Relaxed structures from a DFT study of Cu on Hf's site in HfZrO4 (P-1)

They can include metastable forms and reference structures, such as a clean host or a free molecule. Learned potentials proposed many of the starting structures, and made any amorphous part.

A periodic cell (CuHf11O48Zr12, charge +3), relaxed in r2SCAN:
72
Lattice="-6.0065 5.1987 -5.2178 -6.0416 -5.2094 -5.2139 -3.3502 0.0228 10.493" pbc="T T T"
O -8.565 -1.001 -7.116
Zr -10.19 0.174 -6.716
Hf -7.306 -2.331 -6.284
Hf -7.285 2.706 -6.302
O -8.938 1.592 -5.922
O -10.967 -1.291 -5.324
O -6.298 -3.92 -5.161
O -11.337 1.3 -5.116
O -6.221 1.39 -5.1
O -8.225 3.678 -4.694
O -8.194 -1.625 -4.487
Hf -9.785 2.404 -4.169
Hf -9.81 -2.793 -4.099
Zr -6.932 -0.182 -3.802
Zr -12.049 -0.221 -3.704
O -8.545 1.01 -3.353
O -3.963 -1.72 -3.249
O -10.463 -1.334 -2.72
O -5.236 -1.242 -2.7
O -5.345 3.887 -2.74
O -5.735 -3.886 -2.571
O -10.9 1.32 -2.503
O -5.788 1.393 -2.463
O -2.9 -1.297 -2.286
O -12.832 -0.965 -1.86
O -7.518 -0.92 -1.892
O -7.746 4.196 -1.93
Zr -14.483 0.196 -1.485
Zr -9.278 0.211 -1.511
Zr -4.305 0.372 -1.417
Hf -6.441 -2.43 -1.062
Hf -6.49 2.86 -1.083
O -8.07 -3.579 -0.72
O -2.921 1.611 -0.711
O -8.137 1.698 -0.706
O -9.97 -1.285 -0.126
O -4.898 -1.24 -0.127
O -10.463 1.277 0.117
O -5.362 1.338 0.161
O -7.211 -1.663 0.749
O -7.367 3.652 0.723
O -12.353 -1.637 0.761
Hf -8.859 -2.763 1.104
Hf -8.93 2.384 1.122
Zr -11.071 -0.246 1.524
Zr -6.009 -0.202 1.548
Zr -0.95 -0.24 1.485
O -7.678 0.964 1.862
O -2.566 0.986 1.911
O -7.656 -4.161 1.977
O -12.668 0.984 1.995
O -9.531 -1.351 2.507
O -4.434 -1.367 2.507
O -9.696 3.936 2.596
O -10.067 -3.845 2.751
O -4.907 1.346 2.765
O -9.989 1.355 2.756
O -6.768 -0.988 3.472
Zr -3.35 0.227 3.711
Zr -8.413 0.236 3.761
Hf -5.555 -2.504 4.049
Hf -5.544 2.847 4.138
O -7.188 1.681 4.535
O -7.207 -3.585 4.704
O -9.248 -1.107 5.098
O -4.365 -1.297 5.23
O -9.106 3.945 5.155
O -4.383 1.337 5.348
Cu -8.094 -3.66 6.309
Hf -7.988 2.468 6.36
Zr -5.056 0.034 6.783
O -6.793 0.988 7.162

A periodic cell (CuHf11O48Zr12, charge +3), relaxed in r2SCAN:
72
Lattice="-6.0065 5.1987 -5.2178 -6.0416 -5.2094 -5.2139 -3.3502 0.0228 10.493" pbc="T T T"
O -8.567 -0.869 -7.053
Zr -10.271 0.202 -6.699
Hf -7.488 -2.429 -6.443
Hf -7.416 2.807 -6.307
O -9.088 1.737 -6.002
O -6.239 -3.978 -5.281
O -10.888 -1.273 -5.287
O -6.177 1.024 -5.141
O -11.409 1.291 -5.078
O -7.843 -1.744 -4.532
O -8.087 3.433 -4.362
Hf -9.795 -2.79 -4.11
Hf -9.866 2.426 -4.096
Zr -12.028 -0.196 -3.689
Zr -7.019 -0.131 -3.576
O -8.741 0.87 -3.389
Cu -4.361 -2.738 -3.338
O -10.421 -1.33 -2.685
O -5.349 -1.281 -2.731
O -5.317 3.854 -2.708
O -5.742 -3.75 -2.476
O -5.847 1.386 -2.479
O -11.042 1.42 -2.435
O -2.517 -0.86 -1.781
O -7.588 4.394 -1.757
O -12.712 -0.773 -1.705
O -7.659 -0.818 -1.706
Zr -14.544 0.034 -1.626
Zr -4.274 0.232 -1.51
Zr -9.435 0.26 -1.447
Hf -6.501 -2.35 -1.02
Hf -6.452 2.831 -1.04
O -8.204 -3.41 -0.768
O -8.21 1.802 -0.808
O -3.084 1.77 -0.831
O -4.9 -1.254 -0.084
O -10.017 -1.238 -0.016
O -10.548 1.314 0.127
O -5.335 1.313 0.146
O -7.208 3.49 0.841
O -12.337 -1.744 0.885
O -7.202 -1.729 0.903
Hf -8.937 -2.795 1.142
Hf -8.95 2.437 1.062
Zr -5.989 -0.185 1.541
Zr -0.891 -0.256 1.575
Zr -11.17 -0.176 1.562
O -7.802 -4.378 1.776
O -12.918 0.87 1.798
O -7.74 0.942 1.787
O -2.554 0.937 1.802
O -4.446 -1.313 2.543
O -9.592 3.867 2.499
O -10.125 -3.85 2.69
O -9.548 -1.313 2.658
O -10.076 1.419 2.733
O -4.891 1.405 2.723
O -6.735 -0.775 3.532
Zr -8.415 0.367 3.616
Zr -3.349 0.274 3.73
O -7.637 -3.255 4.204
Hf -5.606 -2.326 4.206
Hf -5.521 2.846 4.186
O -7.3 1.877 4.403
O -8.69 -2.777 5.095
O -4.092 -1.241 5.135
O -9.181 3.897 5.147
O -4.484 1.313 5.333
O -6.374 -1.833 6.169
Hf -8.023 2.415 6.335
Zr -5.2 -0.175 6.752
O -6.895 0.898 7.051

A periodic cell (CuHf11O48Zr12, charge +3), relaxed in r2SCAN:
72
Lattice="-6.0065 5.1987 -5.2178 -6.0416 -5.2094 -5.2139 -3.3502 0.0228 10.493" pbc="T T T"
O -8.538 -0.827 -7.022
Zr -10.239 0.221 -6.72
Hf -7.305 -2.348 -6.284
Hf -7.354 2.786 -6.331
O -9.079 1.733 -6.032
O -10.905 -1.241 -5.309
O -6.156 -3.894 -5.089
O -11.402 1.302 -5.067
O -6.273 1.257 -5.119
O -8.113 -1.667 -4.45
O -8.122 3.489 -4.434
Hf -9.818 -2.758 -4.073
Hf -9.826 2.409 -4.137
Zr -12.038 -0.215 -3.654
Zr -6.981 -0.17 -3.706
O -8.637 0.894 -3.429
O -5.414 -2.459 -2.87
O -10.43 -1.322 -2.667
O -5.349 3.865 -2.717
O -5.784 1.303 -2.456
O -10.909 1.368 -2.47
O -5.96 -3.744 -2.397
O -2.54 -0.897 -1.807
O -7.494 -0.84 -1.791
O -7.601 4.391 -1.776
O -12.753 -0.856 -1.725
Zr -14.523 0.149 -1.476
Zr -9.348 0.228 -1.47
Zr -4.143 0.334 -1.42
Hf -6.447 2.842 -1.055
Hf -6.588 -2.368 -0.83
O -8.163 1.76 -0.786
O -2.968 1.769 -0.766
O -8.252 -3.451 -0.683
O -4.935 -1.222 -0.15
O -10.013 -1.26 -0.04
O -10.485 1.287 0.118
O -5.318 1.357 0.168
O -7.212 3.511 0.823
O -12.33 -1.755 0.916
O -7.26 -1.707 0.952
Hf -8.918 2.411 1.115
Hf -9.014 -2.82 1.208
Zr -11.147 -0.17 1.535
Zr -0.934 -0.237 1.499
Zr -6.006 -0.142 1.566
O -13.058 0.804 1.677
O -7.74 0.92 1.84
O -2.601 0.933 1.825
O -7.758 -4.291 1.893
O -4.419 -1.324 2.493
O -9.569 3.869 2.535
O -9.585 -1.334 2.599
O -10.072 1.37 2.743
O -10.119 -3.856 2.81
O -4.912 1.393 2.777
O -6.68 -0.791 3.503
Zr -3.355 0.249 3.744
Zr -8.425 0.261 3.748
Hf -5.514 -2.354 4.105
Hf -5.554 2.831 4.204
O -7.315 -3.388 4.304
O -7.296 1.798 4.477
O -4.054 -1.266 5.149
O -9.031 -1.259 5.238
O -9.157 3.92 5.158
O -4.511 1.286 5.414
Cu -7.925 -2.857 5.969
O -6.318 -1.883 6.047
Hf -8.039 2.416 6.364
Zr -5.189 -0.218 6.789
O -6.928 0.821 7.066

A periodic cell (CuHf11O48Zr12, charge -2, atomic moments summing to 1 μB), relaxed in r2SCAN:
72
Lattice="-6.0065 5.1987 -5.2178 -6.0416 -5.2094 -5.2139 -3.3502 0.0228 10.493" pbc="T T T"
O -8.532 -0.892 -6.995
Zr -10.255 0.267 -6.752
Hf -7.336 -2.389 -6.27
Hf -7.329 2.832 -6.272
O -9.043 1.757 -5.991
O -10.938 -1.27 -5.318
O -6.226 -3.879 -5.083
O -6.254 1.315 -5.08
O -11.35 1.306 -5.027
O -8.129 -1.742 -4.392
O -8.067 3.496 -4.389
Hf -9.83 -2.82 -4.127
Hf -9.769 2.392 -4.087
Zr -6.872 -0.274 -3.671
Zr -12.045 -0.211 -3.678
O -8.607 0.88 -3.385
O -10.467 -1.358 -2.707
O -5.318 3.828 -2.714
O -5.378 -1.338 -2.624
O -10.921 1.35 -2.452
O -5.827 1.358 -2.47
O -5.978 -3.981 -2.3
O -12.769 -0.878 -1.76
O -7.682 -0.913 -1.766
O -2.498 -0.866 -1.781
O -7.657 4.295 -1.773
Zr -9.361 0.217 -1.48
Zr -4.261 0.185 -1.508
Zr -14.494 0.265 -1.451
Hf -6.451 -2.404 -1.068
Hf -6.456 2.83 -1.069
O -8.228 -3.44 -0.771
O -8.168 1.732 -0.765
O -3.045 1.737 -0.799
O -10.049 -1.277 -0.082
O -4.883 -1.275 -0.052
O -5.371 1.273 0.136
O -10.485 1.291 0.166
O -7.194 3.459 0.841
O -12.349 -1.758 0.859
O -7.227 -1.739 0.851
Hf -8.961 -2.809 1.128
Hf -8.926 2.398 1.128
Zr -0.828 -0.135 1.54
Zr -11.223 -0.185 1.583
Zr -6.031 -0.225 1.555
O -7.799 -4.354 1.783
O -7.761 0.883 1.822
O -2.63 0.882 1.81
O -12.925 0.831 1.861
O -4.442 -1.353 2.539
O -9.576 -1.344 2.533
O -9.554 3.855 2.552
O -10.082 -3.831 2.785
O -10.064 1.376 2.79
O -4.934 1.364 2.755
O -6.739 -0.838 3.474
Zr -3.333 0.235 3.735
Zr -8.493 0.24 3.761
Hf -5.575 -2.373 4.179
Hf -5.566 2.828 4.168
O -7.242 -3.466 4.299
O -7.295 1.766 4.454
O -9.205 -1.165 5.124
O -3.974 -1.26 5.152
O -9.096 3.976 5.171
O -4.497 1.283 5.378
Cu -7.936 -2.748 6.123
O -6.293 -1.745 6.058
Hf -8.04 2.405 6.37
Zr -5.159 -0.236 6.779
O -6.888 0.873 7.06

A periodic cell (CuHf11O48Zr12, charge +2, net moment 1 μB), relaxed in HSE06:
72
Lattice="-6.0065 5.1987 -5.2178 -6.0416 -5.2094 -5.2139 -3.3502 0.0228 10.493" pbc="T T T"
O -8.539 -0.92 -7.056
Zr -10.219 0.104 -6.649
Hf -7.338 2.784 -6.313
Hf -7.323 -2.389 -6.242
O -9.046 1.678 -6.021
O -10.951 -1.312 -5.301
O -6.297 -4.023 -5.207
O -6.25 1.311 -5.097
O -11.359 1.256 -5.03
O -8.122 3.571 -4.511
O -8.168 -1.704 -4.442
Hf -9.764 2.372 -4.159
Hf -9.85 -2.813 -4.115
Zr -6.903 -0.251 -3.747
Zr -12.08 -0.179 -3.632
Cu -4.695 -3.011 -3.425
O -8.578 0.909 -3.394
O -5.403 -1.458 -2.745
O -10.514 -1.317 -2.699
O -5.358 3.817 -2.7
O -5.761 1.29 -2.474
O -10.876 1.386 -2.489
O -5.806 -3.895 -2.349
O -2.585 -1.045 -2.038
O -7.652 -0.883 -1.794
O -7.652 4.315 -1.813
O -12.743 -0.732 -1.637
Zr -9.332 0.216 -1.504
Zr -4.207 0.192 -1.532
Zr -14.571 0.148 -1.419
Hf -6.463 2.808 -1.073
Hf -6.465 -2.337 -1.007
O -3.036 1.654 -0.802
O -8.222 1.776 -0.754
O -8.107 -3.501 -0.68
O -10.015 -1.213 -0.073
O -4.877 -1.248 -0.11
O -5.382 1.287 0.144
O -10.546 1.342 0.154
O -7.192 -1.657 0.846
O -7.253 3.565 0.841
O -12.304 -1.773 0.886
Hf -8.899 -2.74 1.144
Hf -8.914 2.388 1.147
Zr -0.874 -0.217 1.485
Zr -11.158 -0.223 1.555
Zr -6.004 -0.154 1.553
O -13.039 0.731 1.832
O -7.726 0.907 1.843
O -2.54 0.969 1.875
O -7.702 -4.16 2.05
O -9.572 -1.321 2.523
O -4.356 -1.299 2.495
O -9.507 3.926 2.597
O -10.093 -3.839 2.741
O -10.057 1.371 2.753
O -4.889 1.37 2.757
O -6.701 -0.879 3.495
Zr -3.268 0.312 3.711
Zr -8.474 0.245 3.762
Hf -5.338 -2.299 3.999
Hf -5.559 2.851 4.181
O -7.283 1.78 4.434
O -7.156 -3.246 4.643
O -9.257 -1.129 5.078
O -4.17 -1.199 5.249
O -9.097 3.895 5.185
O -4.41 1.363 5.353
O -7.023 -2.417 5.633
Hf -8.025 2.398 6.361
Zr -5.03 -0.009 6.848
O -6.865 0.776 6.971

A periodic cell (CuHf11O48Zr12, net moment 1 μB), relaxed in HSE06:
72
Lattice="-6.0065 5.1987 -5.2178 -6.0416 -5.2094 -5.2139 -3.3502 0.0228 10.493" pbc="T T T"
O -8.578 -0.873 -7.077
Zr -10.292 0.251 -6.719
Hf -7.368 -2.353 -6.313
Hf -7.354 2.81 -6.284
O -9.058 1.714 -5.988
O -10.946 -1.266 -5.314
O -6.246 1.282 -5.095
O -6.148 -3.826 -5.022
O -11.356 1.285 -5.005
O -8.142 -1.696 -4.46
O -8.087 3.506 -4.417
Hf -9.834 -2.818 -4.116
Hf -9.766 2.379 -4.094
Zr -6.87 -0.287 -3.709
Zr -12.051 -0.209 -3.648
O -8.594 0.873 -3.374
O -5.328 -1.544 -2.84
O -10.484 -1.344 -2.703
O -5.341 3.799 -2.71
O -5.794 1.28 -2.47
O -10.914 1.348 -2.42
O -5.972 -4.063 -2.271
O -7.612 -0.919 -1.818
O -2.517 -0.891 -1.822
O -7.7 4.252 -1.809
O -12.787 -0.848 -1.737
Zr -9.328 0.211 -1.492
Zr -4.22 0.196 -1.508
Zr -14.52 0.218 -1.432
Hf -6.453 -2.446 -1.09
Hf -6.454 2.809 -1.069
O -3.025 1.695 -0.789
O -8.206 -3.495 -0.726
O -8.162 1.703 -0.742
O -10.035 -1.26 -0.088
O -4.905 -1.273 -0.134
O -5.35 1.273 0.142
O -10.487 1.289 0.159
O -12.357 -1.712 0.845
O -7.226 -1.711 0.812
O -7.219 3.518 0.824
Hf -8.94 -2.793 1.141
Hf -8.922 2.394 1.138
Zr -11.203 -0.174 1.542
Zr -6.034 -0.228 1.529
Zr -0.849 -0.175 1.575
O -12.96 0.933 1.837
O -7.728 0.902 1.844
O -2.587 0.916 1.845
O -7.734 -4.257 1.933
O -9.614 -1.321 2.515
O -4.454 -1.336 2.509
O -9.553 3.89 2.553
O -10.084 -3.862 2.816
O -10.051 1.37 2.773
O -4.912 1.355 2.764
O -6.761 -0.88 3.436
Zr -3.335 0.241 3.723
Zr -8.468 0.25 3.733
Hf -5.534 -2.354 4.153
Hf -5.561 2.831 4.173
O -7.3 -3.429 4.517
O -7.288 1.752 4.46
O -9.151 -1.205 5.098
O -4.045 -1.253 5.155
O -9.135 3.983 5.172
O -4.479 1.288 5.402
O -6.346 -1.758 6.048
Cu -7.948 -2.688 6.097
Hf -8.034 2.395 6.366
Zr -5.15 -0.194 6.809
O -6.853 0.882 7.073

A periodic cell (CuHf11O48Zr12, charge -1, net moment 2 μB), relaxed in HSE06:
72
Lattice="-6.0065 5.1987 -5.2178 -6.0416 -5.2094 -5.2139 -3.3502 0.0228 10.493" pbc="T T T"
O -8.567 -0.871 -7.051
Zr -10.285 0.266 -6.747
Hf -7.351 -2.388 -6.296
Hf -7.347 2.815 -6.289
O -9.057 1.725 -5.987
O -10.943 -1.258 -5.324
O -6.232 -3.905 -5.087
O -6.246 1.248 -5.095
O -11.353 1.289 -5.018
O -8.124 -1.712 -4.439
O -8.072 3.496 -4.41
Hf -9.834 -2.82 -4.127
Hf -9.765 2.379 -4.088
Zr -6.864 -0.295 -3.675
Zr -12.053 -0.209 -3.658
O -8.593 0.875 -3.368
O -5.348 -1.432 -2.716
O -10.482 -1.347 -2.708
O -5.333 3.821 -2.722
O -5.806 1.313 -2.471
O -10.916 1.344 -2.432
O -5.973 -4.02 -2.3
O -12.787 -0.865 -1.756
O -7.66 -0.923 -1.797
O -2.51 -0.881 -1.807
O -7.683 4.273 -1.803
Zr -9.345 0.215 -1.486
Zr -4.24 0.183 -1.516
Zr -14.514 0.237 -1.44
Hf -6.45 -2.422 -1.077
Hf -6.455 2.823 -1.075
O -3.044 1.718 -0.802
O -8.216 -3.477 -0.741
O -8.161 1.707 -0.746
O -10.053 -1.257 -0.081
O -4.897 -1.269 -0.091
O -5.359 1.27 0.137
O -10.483 1.291 0.167
O -12.366 -1.715 0.847
O -7.229 -1.709 0.825
O -7.204 3.498 0.827
Hf -8.952 -2.793 1.136
Hf -8.919 2.393 1.138
Zr -6.028 -0.225 1.542
Zr -0.843 -0.16 1.543
Zr -11.239 -0.164 1.565
O -2.604 0.902 1.827
O -12.957 0.958 1.833
O -7.753 -4.289 1.878
O -7.732 0.897 1.852
O -9.608 -1.318 2.535
O -4.451 -1.34 2.519
O -9.561 3.878 2.545
O -10.072 -3.845 2.788
O -10.05 1.366 2.783
O -4.918 1.356 2.758
O -6.757 -0.871 3.44
Zr -8.474 0.227 3.744
Zr -3.329 0.239 3.721
Hf -5.549 -2.359 4.171
Hf -5.567 2.831 4.169
O -7.275 -3.457 4.449
O -7.289 1.74 4.462
O -9.102 -1.262 5.149
O -3.994 -1.251 5.142
O -9.116 3.953 5.158
O -4.485 1.285 5.387
O -6.3 -1.715 6.039
Cu -7.932 -2.717 6.129
Hf -8.039 2.391 6.364
Zr -5.151 -0.214 6.788
O -6.859 0.882 7.075

A periodic cell (CuHf11O48Zr12, charge -2, net moment 1 μB), relaxed in HSE06:
72
Lattice="-6.0065 5.1987 -5.2178 -6.0416 -5.2094 -5.2139 -3.3502 0.0228 10.493" pbc="T T T"
O -8.53 -0.899 -7.002
Zr -10.224 0.204 -6.726
Hf -7.3 -2.417 -6.258
Hf -7.319 2.838 -6.277
O -9.054 1.749 -6.008
O -10.937 -1.265 -5.307
O -6.447 -4.038 -5.22
O -11.362 1.281 -5.058
O -6.254 1.323 -5.07
O -8.125 -1.74 -4.373
O -8.067 3.502 -4.389
Hf -9.832 -2.82 -4.115
Hf -9.793 2.399 -4.092
Zr -6.886 -0.252 -3.708
Zr -12.061 -0.211 -3.662
Cu -4.388 -2.736 -3.521
O -8.614 0.879 -3.397
O -10.472 -1.345 -2.702
O -5.351 -1.282 -2.658
O -5.314 3.869 -2.71
O -10.923 1.348 -2.455
O -5.808 1.371 -2.472
O -5.8 -3.842 -2.442
O -12.782 -0.885 -1.773
O -7.66 -0.875 -1.775
O -2.513 -0.855 -1.78
O -7.62 4.354 -1.769
Zr -9.364 0.229 -1.493
Zr -4.239 0.239 -1.498
Zr -14.509 0.279 -1.439
Hf -6.462 -2.376 -1.061
Hf -6.458 2.838 -1.071
O -8.201 -3.454 -0.794
O -8.183 1.749 -0.783
O -3.088 1.777 -0.807
O -10.03 -1.271 -0.095
O -4.889 -1.26 -0.074
O -5.38 1.268 0.145
O -10.481 1.26 0.166
O -7.206 -1.739 0.849
O -7.189 3.459 0.84
O -12.32 -1.754 0.861
Hf -8.953 -2.819 1.114
Hf -8.935 2.402 1.125
Zr -0.835 -0.138 1.499
Zr -11.168 -0.219 1.585
Zr -6.03 -0.216 1.565
O -7.794 -4.37 1.773
O -7.752 0.878 1.828
O -2.621 0.877 1.82
O -12.856 0.813 1.873
O -9.563 -1.337 2.52
O -4.452 -1.337 2.532
O -9.572 3.862 2.553
O -10.07 -3.827 2.722
O -10.05 1.366 2.795
O -4.926 1.356 2.751
O -6.748 -0.828 3.48
Zr -3.343 0.215 3.726
Zr -8.497 0.234 3.769
Hf -5.669 -2.408 4.23
Hf -5.569 2.83 4.165
O -7.299 -3.488 4.289
O -7.292 1.747 4.467
O -9.263 -1.124 5.103
O -3.99 -1.255 5.152
O -9.072 3.944 5.178
O -4.475 1.269 5.348
O -6.269 -1.767 6.136
Hf -8.029 2.417 6.376
Zr -5.138 -0.224 6.78
O -6.859 0.88 7.075

A periodic cell (CuHf11O48Zr12, charge -3), relaxed in HSE06:
72
Lattice="-6.0065 5.1987 -5.2178 -6.0416 -5.2094 -5.2139 -3.3502 0.0228 10.493" pbc="T T T"
O -8.55 -0.916 -7.014
Zr -10.252 0.243 -6.771
Hf -7.312 -2.412 -6.269
Hf -7.319 2.842 -6.279
O -9.03 1.724 -5.985
O -10.95 -1.256 -5.323
O -6.462 -4.047 -5.24
O -6.251 1.318 -5.074
O -11.352 1.298 -5.043
O -8.137 -1.753 -4.384
O -8.068 3.497 -4.406
Hf -9.846 -2.827 -4.128
Hf -9.778 2.39 -4.092
Zr -6.885 -0.276 -3.699
Zr -12.056 -0.215 -3.672
Cu -4.199 -2.617 -3.429
O -8.597 0.876 -3.391
O -10.478 -1.357 -2.716
O -5.319 3.831 -2.72
O -5.403 -1.296 -2.611
O -10.908 1.329 -2.468
O -5.816 1.346 -2.478
O -6.011 -4.023 -2.317
O -12.785 -0.891 -1.786
O -7.701 -0.918 -1.789
O -2.508 -0.86 -1.792
O -7.679 4.275 -1.804
Zr -9.365 0.222 -1.5
Zr -4.246 0.215 -1.511
Hf -6.457 -2.411 -1.084
Hf -6.458 2.831 -1.09
O -8.232 -3.457 -0.792
O -8.169 1.711 -0.772
O -3.099 1.768 -0.815
O -10.047 -1.271 -0.107
O -4.881 -1.268 -0.071
O -5.386 1.26 0.131
O -10.49 1.272 0.166
O -12.332 -1.758 0.84
O -7.216 -1.737 0.82
O -7.182 3.453 0.827
Hf -8.959 -2.808 1.106
Hf -8.936 2.403 1.116
Zr -6.037 -0.224 1.546
Zr -0.826 -0.133 1.502
Zr -11.204 -0.215 1.59
O -7.791 -4.368 1.752
O -7.754 0.882 1.816
O -2.643 0.862 1.797
O -12.893 0.79 1.874
O -9.571 -1.322 2.504
O -4.475 -1.348 2.525
O -9.564 3.864 2.543
O -10.051 -3.802 2.719
O -4.941 1.347 2.74
O -10.062 1.372 2.787
O -6.779 -0.844 3.431
Zr -8.511 0.234 3.749
Zr -3.337 0.211 3.708
Zr -8.496 -4.906 3.774
Hf -5.576 2.825 4.145
Hf -5.651 -2.386 4.197
O -7.267 -3.496 4.254
O -7.292 1.735 4.455
O -3.901 -1.248 5.126
O -9.283 -1.117 5.085
O -9.061 3.941 5.165
O -4.489 1.278 5.342
O -6.184 -1.637 6.002
Hf -8.036 2.402 6.372
Zr -5.106 -0.201 6.767
O -6.858 0.883 7.077

A periodic cell (CuHf11O48Zr12, charge -1), relaxed in HSE06:
72
Lattice="-6.0065 5.1987 -5.2178 -6.0416 -5.2094 -5.2139 -3.3502 0.0228 10.493" pbc="T T T"
O -8.536 -0.891 -7.031
Zr -10.209 0.182 -6.695
Hf -7.303 -2.421 -6.262
Hf -7.323 2.827 -6.289
O -9.059 1.744 -6.014
O -10.938 -1.269 -5.306
O -6.459 -4.042 -5.22
O -11.371 1.271 -5.067
O -6.251 1.329 -5.075
O -8.13 -1.728 -4.389
O -8.072 3.499 -4.396
Hf -9.834 -2.817 -4.105
Hf -9.803 2.399 -4.1
Zr -12.071 -0.218 -3.658
Zr -6.893 -0.242 -3.737
Cu -4.361 -2.767 -3.401
O -8.622 0.878 -3.411
O -10.468 -1.342 -2.699
O -5.296 -1.319 -2.724
O -5.318 3.89 -2.708
O -5.687 -3.762 -2.491
O -10.931 1.353 -2.453
O -5.796 1.362 -2.474
O -12.786 -0.893 -1.778
O -7.612 -0.856 -1.788
O -2.511 -0.85 -1.768
O -7.612 4.374 -1.768
Zr -9.355 0.229 -1.508
Zr -4.221 0.257 -1.491
Zr -14.515 0.265 -1.441
Hf -6.465 2.836 -1.073
Hf -6.467 -2.358 -1.039
O -8.182 -3.458 -0.8
O -8.196 1.759 -0.793
O -3.091 1.782 -0.805
O -10.018 -1.269 -0.096
O -4.894 -1.251 -0.086
O -5.379 1.275 0.149
O -10.483 1.251 0.157
O -7.202 -1.732 0.85
O -7.207 3.47 0.826
O -12.323 -1.72 0.854
Hf -8.945 -2.828 1.111
Hf -8.937 2.397 1.128
Zr -0.863 -0.164 1.475
Zr -11.13 -0.223 1.569
Zr -6.027 -0.208 1.575
O -7.791 -4.364 1.782
O -7.748 0.881 1.828
O -2.614 0.887 1.828
O -12.863 0.873 1.854
O -9.568 -1.343 2.51
O -4.446 -1.336 2.527
O -9.58 3.853 2.551
O -10.081 -3.841 2.716
O -10.053 1.355 2.787
O -4.922 1.355 2.755
O -6.745 -0.84 3.501
Zr -3.354 0.21 3.727
Zr -8.484 0.241 3.765
Hf -5.689 -2.441 4.228
Hf -5.567 2.832 4.163
O -7.322 -3.498 4.313
O -7.284 1.747 4.478
O -9.272 -1.119 5.088
O -4.078 -1.265 5.178
O -9.081 3.936 5.175
O -4.463 1.268 5.352
O -6.342 -1.857 6.233
Hf -8.024 2.426 6.373
Zr -5.146 -0.214 6.81
O -6.851 0.889 7.074

A periodic cell (CuHf11O48Zr12, charge +2, net moment 1 μB), relaxed in DD-RSH-CAM:
72
Lattice="-6.0065 5.1987 -5.2178 -6.0416 -5.2094 -5.2139 -3.3502 0.0228 10.493" pbc="T T T"
O -8.535 -0.953 -7.054
Zr -10.183 0.096 -6.654
Hf -7.346 2.773 -6.318
Hf -7.314 -2.396 -6.225
O -9.037 1.66 -5.995
O -10.95 -1.315 -5.311
O -6.262 -4.025 -5.183
O -6.242 1.312 -5.086
O -11.355 1.26 -5.036
O -8.137 3.572 -4.527
O -8.163 -1.698 -4.439
Hf -9.771 2.367 -4.153
Hf -9.842 -2.807 -4.11
Zr -6.907 -0.244 -3.733
Zr -12.087 -0.18 -3.643
Cu -4.72 -2.981 -3.475
O -8.571 0.923 -3.376
O -5.419 -1.43 -2.705
O -10.529 -1.311 -2.704
O -5.371 3.827 -2.716
O -5.746 1.297 -2.463
O -10.87 1.385 -2.49
O -5.852 -3.927 -2.325
O -2.59 -1.051 -2.045
O -7.684 -0.889 -1.805
O -7.66 4.308 -1.832
O -12.768 -0.768 -1.677
Zr -9.339 0.223 -1.499
Zr -4.204 0.193 -1.522
Zr -14.571 0.132 -1.431
Hf -6.461 2.811 -1.074
Hf -6.483 -2.299 -0.991
O -3.017 1.637 -0.773
O -8.099 -3.503 -0.673
O -8.207 1.762 -0.74
O -10.035 -1.211 -0.076
O -4.887 -1.243 -0.094
O -10.524 1.341 0.158
O -5.37 1.293 0.154
O -7.209 -1.625 0.831
O -7.261 3.581 0.813
O -12.324 -1.741 0.863
Hf -8.896 -2.736 1.149
Hf -8.909 2.388 1.143
Zr -0.897 -0.239 1.469
Zr -11.166 -0.225 1.566
Zr -6.004 -0.141 1.564
O -12.993 0.761 1.901
O -7.711 0.933 1.866
O -2.535 0.971 1.888
O -7.709 -4.17 2.034
O -9.578 -1.323 2.523
O -4.365 -1.295 2.496
O -9.52 3.927 2.59
O -10.082 -3.847 2.759
O -10.041 1.366 2.763
O -4.872 1.372 2.766
O -6.707 -0.879 3.467
Zr -3.261 0.318 3.713
Zr -8.47 0.245 3.765
Hf -5.345 -2.295 3.994
Hf -5.563 2.854 4.183
O -7.269 1.753 4.463
O -7.128 -3.314 4.556
O -9.261 -1.12 5.087
O -9.119 3.888 5.17
O -4.189 -1.192 5.25
O -4.396 1.372 5.367
O -7.01 -2.462 5.503
Hf -8.024 2.399 6.361
Zr -5.024 0 6.858
O -6.845 0.805 7.008
